Relaxed structures from a DFT study of interstitial H near the interface of Si3N4 on the polar faces of Al0.25Ga0.75N

They can include metastable forms and reference structures, such as a clean host or a free molecule. Learned potentials proposed many of the starting structures, and made any amorphous part.

A periodic cell (Al40Ga110H43N292Si100, net moment 1 μB), relaxed in HSE06:
585
Lattice="11.0371 11.4701 0 -11.9201 11.4701 0 -0.3003 -0.2072 23.7841" pbc="T T T"
H -4.2 10.332 0.02
H 7.307 10.352 0.012
N 0.026 6.643 0.508
N -1.726 12.682 0.472
N 9.763 12.682 0.473
N -0.4 18.109 0.53
N -2.3 4.42 0.677
N -2.744 15.885 0.672
N -5.819 16.5 0.745
N 0.756 3.534 0.836
N 2.129 8.943 0.799
N -0.919 9.696 0.819
N -7.174 11.083 0.772
N 4.311 11.096 0.765
N -4.934 13.461 0.804
N 6.556 13.464 0.798
N -8.091 14.198 0.832
N 3.394 14.197 0.826
N 0.311 15.004 0.831
N 5.65 16.506 0.761
N 1.683 20.378 0.845
N -1.352 21.16 0.825
N -3.177 7.381 0.914
N -6.235 8.049 0.913
N 5.257 8.078 0.867
N 1.194 11.911 0.943
N -3.61 18.851 0.913
N -4.012 10.431 1.005
N 7.48 10.441 1
N -10.281 11.894 0.957
N 2.66 17.285 0.958
N 3.097 5.838 1.131
Ga -3.181 13.977 1.244
Ga 8.307 13.979 1.246
Ga 1.75 7.112 1.321
Ga -1.346 7.874 1.327
Al -2.232 10.982 1.316
Al 9.261 10.982 1.318
Ga -1.775 19.337 1.331
Al 0.41 1.686 1.361
Ga -0.523 4.882 1.397
Ga -3.643 5.582 1.441
Al 4.814 6.305 1.41
Al 0.835 10.216 1.408
Ga -5.385 11.755 1.428
Ga 6.102 11.759 1.421
Ga -8.556 12.37 1.442
Ga 2.921 12.378 1.43
Al -0.04 13.164 1.353
Ga -6.236 14.673 1.403
Ga 5.248 14.671 1.394
Ga -0.967 16.351 1.39
Ga -4.079 17.052 1.438
Ga 1.348 18.528 1.373
Al 0.4 21.667 1.425
Ga 2.572 4.085 1.479
Ga -4.493 8.64 1.544
Ga 6.998 8.651 1.53
Ga -7.578 9.335 1.496
Ga 3.905 9.347 1.481
Ga 2.139 15.573 1.453
Al 4.323 17.745 1.452
N -2.257 10.949 3.232
N 9.239 10.949 3.232
N 0.369 1.767 3.277
N -2.679 2.526 3.254
N -0.503 4.855 3.312
N 4.914 6.38 3.301
N 1.677 7.198 3.283
N -1.387 7.855 3.287
N 0.851 10.113 3.314
N -0.092 13.243 3.267
N -3.135 13.993 3.253
N -0.956 16.324 3.303
N -1.813 19.318 3.29
N 0.423 21.549 3.332
N 2.585 4.093 3.434
N -3.648 5.553 3.365
N -6.65 6.332 3.372
N 6.97 8.639 3.436
N -7.581 9.324 3.421
N 3.9 9.337 3.406
N -5.397 11.684 3.375
N 6.091 11.689 3.367
N -8.428 12.434 3.387
N 3.051 12.439 3.376
N -6.268 14.803 3.362
N 5.223 14.8 3.353
N 2.134 15.531 3.4
N -4.082 17.023 3.361
N 1.292 18.586 3.369
N -4.533 8.621 3.451
Al 3.074 5.956 3.659
Ga -1.373 1.251 3.942
Ga -0.933 9.661 3.923
Ga -10.231 11.918 3.925
Ga 1.24 11.941 3.912
Ga -1.827 12.722 3.94
Ga -4.93 13.493 3.933
Ga 6.562 13.495 3.927
Ga -2.715 15.762 3.949
Al 2.602 17.303 3.917
Ga -1.371 21.122 3.932
Ga 0.819 3.53 3.99
Ga -2.266 4.296 3.955
Ga -0.031 6.627 3.974
Ga -3.149 7.35 3.976
Al -6.262 8.08 4.014
Al 5.239 8.111 4.003
Al 2.13 8.895 3.982
Ga -4.028 10.442 3.97
Ga 7.464 10.452 3.965
Ga -7.136 11.145 4.037
Ga 4.348 11.161 4.027
Ga -8.026 14.239 4.013
Ga 3.464 14.236 3.985
Ga 0.361 15.002 3.961
Al -5.826 16.543 3.958
Al 5.652 16.531 3.973
Ga -0.474 18.083 3.99
Ga -3.588 18.822 3.97
Al 1.699 20.324 3.998
N 3.111 6.321 5.561
H 2.838 5.348 5.847
N -5.831 16.515 5.849
N 2.56 17.311 5.846
N 0.723 3.462 5.94
N -2.216 4.305 5.906
N -5.364 5.042 5.858
N -0.011 6.562 5.929
N -3.138 7.361 5.912
N -6.278 8.114 5.893
N 5.239 8.199 5.881
N -9.312 8.838 5.901
N 2.146 8.954 5.886
N -0.946 9.66 5.877
N -4.056 10.454 5.922
N 7.429 10.471 5.917
N -10.231 11.901 5.904
N 1.245 11.97 5.885
N -1.828 12.703 5.893
N 9.634 12.675 5.892
N -4.94 13.43 5.907
N 6.551 13.438 5.899
N 3.456 14.232 5.927
N 0.329 15.027 5.916
N -2.674 15.771 5.9
N -0.474 18.027 5.94
N -3.586 18.83 5.909
N -1.389 21.111 5.884
N -7.096 11.086 5.986
N 4.373 11.159 5.978
N -8.011 14.112 5.95
Ga -2.712 2.501 6.514
Al -0.474 4.792 6.533
Ga -3.598 5.557 6.497
Ga -6.701 6.31 6.514
Ga 4.817 6.394 6.479
Al 1.71 7.208 6.456
Ga -1.36 7.876 6.526
Ga -4.5 8.642 6.505
Ga 6.998 8.668 6.505
Al -7.578 9.336 6.527
Al 3.901 9.397 6.508
Ga 0.817 10.197 6.545
Ga -2.272 10.92 6.541
Ga 9.205 10.905 6.547
Al -5.373 11.678 6.535
Al 6.111 11.694 6.528
Ga -3.166 13.969 6.512
Ga -6.272 14.725 6.545
Ga 5.23 14.732 6.531
Ga 2.126 15.524 6.52
Al -0.944 16.274 6.523
Ga -4.056 17.027 6.491
Al 1.28 18.554 6.491
Ga -1.81 19.335 6.533
Ga 0.347 1.674 6.574
Ga -10.651 10.12 6.555
Ga -8.458 12.35 6.583
Ga 3.009 12.449 6.559
Ga -0.066 13.227 6.556
Ga 2.51 3.769 6.69
N 1.735 7.085 8.348
N -0.48 4.774 8.431
N -3.65 5.548 8.433
N 4.812 6.306 8.443
N -4.531 8.618 8.45
N 6.943 8.619 8.45
N -7.556 9.307 8.418
N 3.922 9.329 8.401
N -5.386 11.676 8.441
N 6.095 11.683 8.434
N -0.935 16.255 8.419
N -4.105 17.014 8.428
N 1.282 18.553 8.381
N 0.403 1.665 8.547
N -2.721 2.494 8.458
N -6.651 6.304 8.475
N -1.366 7.902 8.469
N -10.637 10.17 8.529
N 0.843 10.193 8.52
N -2.268 10.909 8.494
N 9.204 10.898 8.499
N -8.498 12.43 8.547
N 2.979 12.47 8.523
N -0.029 13.17 8.527
N -3.167 13.966 8.455
N -6.302 14.738 8.505
N 5.189 14.749 8.49
N 2.167 15.472 8.481
N -1.82 19.368 8.475
N 2.586 3.909 8.619
Ga -2.28 4.304 9.031
Ga -0.029 6.592 9.016
Ga -3.16 7.352 9.014
Al -6.252 8.075 9.031
Al 5.214 8.082 9.017
Ga -2.729 15.775 9.027
Al -5.827 16.493 9.044
Ga -0.483 18.064 9.026
Ga -3.613 18.819 9.014
Ga -1.406 1.215 9.121
Al -5.37 5.025 9.052
Ga 3.011 5.775 9.06
Ga -9.326 8.84 9.114
Ga 2.156 8.852 9.097
Ga -4.05 10.401 9.086
Ga 7.419 10.399 9.089
Ga -7.163 11.104 9.08
Ga 4.309 11.132 9.059
Ga -1.834 12.701 9.108
Ga -4.94 13.46 9.095
Ga 6.538 13.464 9.092
Al 3.455 14.225 9.101
Ga 0.399 14.983 9.13
Ga 2.58 17.277 9.091
Ga 0.802 3.471 9.194
Ga -0.919 9.688 9.187
Al -10.208 11.898 9.188
Al 1.274 11.924 9.166
Al -8.009 14.169 9.165
Ga -1.368 21.149 9.195
N -5.35 4.992 10.945
N -0.017 6.63 10.943
N -3.134 7.372 10.923
N -6.265 8.072 10.918
N 5.205 8.071 10.906
N -5.8 16.46 10.941
N -0.462 18.103 10.95
N -3.583 18.839 10.922
N -2.286 4.304 10.955
N 2.958 5.823 11.021
N -7.21 11.027 11.019
N 4.263 11.039 11.001
N 3.459 14.229 11.002
N -2.729 15.776 10.951
N 2.523 17.304 11.038
N -1.421 1.28 11.062
N -9.302 8.793 11.082
N 2.175 8.795 11.066
N -4.047 10.402 11.05
N 7.423 10.4 11.052
N -10.237 11.906 11.111
N 1.244 11.916 11.089
N -1.851 12.757 11.052
N -4.879 13.44 11.067
N 6.593 13.443 11.063
N -8.004 14.2 11.051
N 0.376 14.961 11.127
N 0.798 3.472 11.178
N -0.922 9.746 11.207
N -1.369 21.212 11.214
Ga -0.518 4.86 11.538
Ga -0.956 16.328 11.525
Al -2.697 2.571 11.582
Ga -3.619 5.612 11.583
Ga -6.696 6.261 11.558
Ga 4.772 6.259 11.551
Ga -1.379 7.891 11.599
Ga -4.494 8.586 11.564
Ga 6.975 8.582 11.559
Al -7.553 9.246 11.606
Al 3.923 9.254 11.591
Ga -5.453 11.627 11.599
Ga 6.019 11.63 11.593
Al -0.089 13.173 11.646
Al -3.132 14.04 11.577
Ga -6.241 14.689 11.647
Ga 5.225 14.692 11.628
Ga -4.067 17.08 11.579
Ga -1.829 19.357 11.602
Al 0.339 1.68 11.678
Al 1.669 7.059 11.668
Ga -8.445 12.406 11.738
Ga 3.032 12.429 11.703
Al 1.225 18.531 11.678
Ga 2.602 4.04 11.783
Ga -2.346 11.019 11.753
Ga 9.123 11.012 11.762
Ga 2.161 15.52 11.781
Ga -10.542 10.099 11.874
Ga 0.942 10.109 11.859
H -0.206 12.976 13.225
H 0.205 1.454 13.251
H -8.217 12.556 13.321
H 3.266 12.585 13.285
N -2.537 2.941 13.387
N 6.971 8.267 13.447
N -5.822 11.493 13.432
N 5.652 11.492 13.427
N -2.977 14.41 13.383
N -0.687 5.197 13.461
N -3.404 5.763 13.498
N -6.469 6.096 13.456
N 5.003 6.097 13.45
N 1.386 7.152 13.542
N -1.493 7.808 13.492
N -4.504 8.27 13.452
N 4.051 8.681 13.547
N -1.127 16.663 13.453
N -3.849 17.229 13.495
N 0.943 18.618 13.55
N -1.938 19.274 13.495
N -7.426 8.678 13.557
N 2.947 4.275 13.661
N -6.346 14.606 13.746
N 5.128 14.604 13.734
N 2.506 15.746 13.658
N -9.91 9.822 13.819
N 1.569 9.828 13.81
N -2.899 11.471 13.81
N 8.576 11.468 13.812
H -0.021 4.532 13.88
Si -2.33 4.561 13.934
H -7.221 9.611 13.946
H 4.258 9.614 13.936
H 6.098 14.859 13.947
Si -2.77 16.029 13.928
H -0.463 15.999 13.875
Si -3.088 7.405 14.007
Si -5.993 7.606 14.042
Si 5.481 7.607 14.037
H -5.379 14.863 13.97
Si -3.534 18.871 14.005
Si -0.22 6.838 14.114
Si -0.664 18.304 14.114
Si -7.375 16.119 14.218
Si 4.106 16.117 14.216
H 0.448 2.641 14.311
Si 2.377 8.342 14.309
H 0.01 14.118 14.306
Si 1.935 19.808 14.316
H -2.16 10.98 14.362
H 9.315 10.977 14.364
Si -4.521 11.193 14.493
Si 6.952 11.192 14.49
Si -6.307 12.821 14.463
Si 5.168 12.822 14.456
Si -3.076 13.193 14.569
Si 8.4 13.191 14.57
N 0.553 3.385 15.01
N 0.114 14.859 15.009
Si 2.172 3.903 15.126
Si -10.58 10.602 15.113
Si 0.899 10.604 15.107
Si 1.732 15.376 15.125
N -4.653 12.858 15.157
N 6.821 12.857 15.152
N -10.389 12.273 15.383
N 1.088 12.275 15.378
N -0.803 10.654 15.529
N -1.245 22.123 15.532
N -2.278 4.313 15.601
N -2.717 15.783 15.595
N 5.682 7.654 15.749
N -3.019 7.854 15.713
N -8.552 14.215 15.712
N 2.927 14.216 15.708
N -3.464 19.322 15.712
N -1.378 1.836 15.769
N -5.794 7.655 15.754
N -4.892 10.18 15.791
N 6.583 10.179 15.787
N -7.258 11.947 15.777
N 4.218 11.947 15.771
N -1.816 13.308 15.767
N -0.391 6.79 15.866
N -7.225 16.31 15.949
N 4.255 16.309 15.947
N -0.834 18.259 15.866
Si -0.863 3.457 16.027
N -8.674 8.046 16.008
N 2.803 8.047 16.001
Si -1.302 14.93 16.024
Si -0.094 0.809 16.136
Si -0.534 12.28 16.134
Si -8.894 12.653 16.147
Si 2.583 12.655 16.143
H -2.439 5.103 16.208
H -2.882 16.574 16.202
N 1.94 5.253 16.253
Si -4.448 8.59 16.29
Si 7.028 8.589 16.288
N 1.5 16.726 16.252
Si -1.677 7.584 16.747
Si -7.109 7.933 16.746
Si 4.367 7.933 16.742
N 1.282 10.023 16.745
Si -2.12 19.054 16.745
N -10.198 10.021 16.75
Si -6.211 10.868 16.779
Si 5.266 10.869 16.776
Si -7.39 14.82 16.844
Si 4.089 14.82 16.842
H -5.509 13.532 16.928
H 5.969 13.531 16.923
Si 0.486 5.753 17.004
Si 0.045 17.224 17.005
Si 3.432 5.399 17.055
Si -0.368 10.201 17.148
Si 2.993 16.87 17.054
Si -0.81 21.671 17.151
Si -8.972 9.162 17.447
Si 2.506 9.164 17.443
N -7.24 9.579 17.377
N 4.238 9.579 17.374
N -0.414 4.217 17.468
N -0.855 15.688 17.465
N -6.234 13.837 17.581
N 5.245 13.836 17.578
H -4.668 6.054 17.693
H -5.113 17.528 17.695
N -1.183 8.918 17.786
N -9.332 12.831 17.791
N 2.145 12.833 17.787
N -1.627 20.387 17.786
N -0.145 0.316 17.86
N -2.078 6.434 17.943
N 4.046 6.709 17.95
N -0.586 11.786 17.858
N -2.521 17.905 17.942
N -4.402 8.773 18.006
N 7.076 8.773 18.003
N -5.081 11.596 18.033
N 6.398 11.596 18.03
N 3.608 18.178 17.951
N 3.492 4.012 18.062
N 3.051 15.483 18.06
H -9.896 12.098 18.191
H 1.582 12.1 18.188
N 0.601 6.751 18.436
N 0.159 18.222 18.438
H -3.171 13.616 18.513
H 8.303 13.619 18.526
Si -3.55 5.998 18.649
Si -3.992 17.469 18.648
Si -4.115 10.366 18.731
Si 7.364 10.366 18.727
Si -9.248 14.205 18.797
Si 2.229 14.208 18.794
Si -1.417 3.896 18.907
Si -1.859 15.366 18.903
N -1.828 2.215 18.979
Si -6.021 12.755 19.009
Si 5.46 12.758 19.007
N -2.27 13.684 18.975
N -3.123 4.436 19.201
Si -0.911 6.52 19.227
N -9.371 8.85 19.185
N 2.107 8.851 19.181
N -3.567 15.904 19.192
Si -1.354 17.989 19.225
Si -1.115 0.689 19.275
Si -1.556 12.159 19.274
N -2.505 10.678 19.351
N 8.973 10.678 19.351
Si -1.374 9.303 19.485
Si -1.816 20.772 19.485
Si -4.982 8.131 19.567
Si 6.499 8.13 19.567
Si 4.271 6.285 19.668
Si 3.828 17.755 19.671
N 1.301 3.037 19.827
Si 1.601 7.271 19.781
N -6.943 11.411 19.811
N 4.536 11.413 19.807
N 0.857 14.508 19.823
Si 1.158 18.741 19.785
N -0.545 4.985 19.932
N -0.991 16.454 19.93
N -8.106 13.768 19.979
N 3.373 13.772 19.975
N -6.498 16.381 20.025
N 4.981 16.383 20.025
N 2.562 5.868 20.125
N -3.986 6.866 20.097
N -6.588 7.932 20.12
N 4.892 7.932 20.118
N 2.118 17.337 20.124
N -4.424 18.336 20.099
N -1.587 7.781 20.167
N -4.842 9.759 20.17
N 6.637 9.759 20.167
N -5.526 13.959 20.224
N 5.954 13.962 20.222
N -2.026 19.25 20.168
Si -4.375 4.061 20.294
Si -4.815 15.527 20.287
N -0.027 9.895 20.435
Si -9.762 10.069 20.423
Si 1.718 10.071 20.419
N -9.783 11.795 20.362
N 1.695 11.797 20.357
N -0.47 21.366 20.434
Si 1.128 4.665 20.467
Si 0.682 16.135 20.465
Si 4.782 9.749 20.648
Si 3.328 12.211 20.649
Si -7.028 14.843 20.609
Si 4.452 14.845 20.609
Si -6.697 9.747 20.652
Si -8.15 12.207 20.656
Si 1.127 1.606 20.907
Si 0.686 13.077 20.904
H -0.828 22.178 20.95
N -0.49 0.941 20.998
H -0.385 10.707 20.951
N -0.932 12.41 20.997
Si -2.793 7.378 21.314
H 0.149 8.229 21.341
Si -3.23 18.849 21.317
H -0.294 19.698 21.345
N 0.691 7.367 21.39
N 0.252 18.84 21.397
N -8.339 9.896 21.519
N 3.14 9.898 21.516
Si -4.218 10.095 21.768
Si 7.262 10.097 21.764
N -4.133 4.325 22.033
N -3.546 11.749 22.02
N 7.935 11.751 22.02
N -4.568 15.794 22.024
N 0.777 4.837 22.183
N -1.942 6.03 22.199
N -3.283 8.744 22.174
N 8.198 8.747 22.172
N 5.531 10.158 22.25
N 0.33 16.306 22.179
N -2.376 17.505 22.21
N -5.949 10.155 22.254
H -4.352 12.298 22.334
H 7.129 12.302 22.331
N -7.854 12.417 22.333
N 3.626 12.421 22.325
N -7.415 15.12 22.265
N 4.065 15.122 22.264
Si -1.665 1.26 22.378
N 1.666 2.304 22.395
N -1.368 3.041 22.383
H -6.013 6.145 22.389
H 5.466 6.138 22.384
Si -2.109 12.73 22.376
N 1.226 13.776 22.39
N -1.81 14.509 22.378
Si -0.181 6.243 22.476
Si -0.61 17.715 22.491
Si -2.524 4.409 22.686
Si -2.96 15.879 22.683
Si -7.428 10.834 22.806
Si 4.055 10.842 22.8
Si -6.147 16.218 22.778
Si 5.321 16.226 22.79
Si 0.368 3.356 22.896
Si -8.5 13.888 22.894
Si 2.979 13.892 22.89
Si -0.073 14.826 22.892
H 4.997 7.962 23.635
H 1.907 8.759 23.565
H -1.272 9.469 23.581
H 1.45 20.16 23.61
H -1.697 20.936 23.588
H -3.534 7.338 23.689
H -6.505 7.893 23.678
H -3.96 18.803 23.688
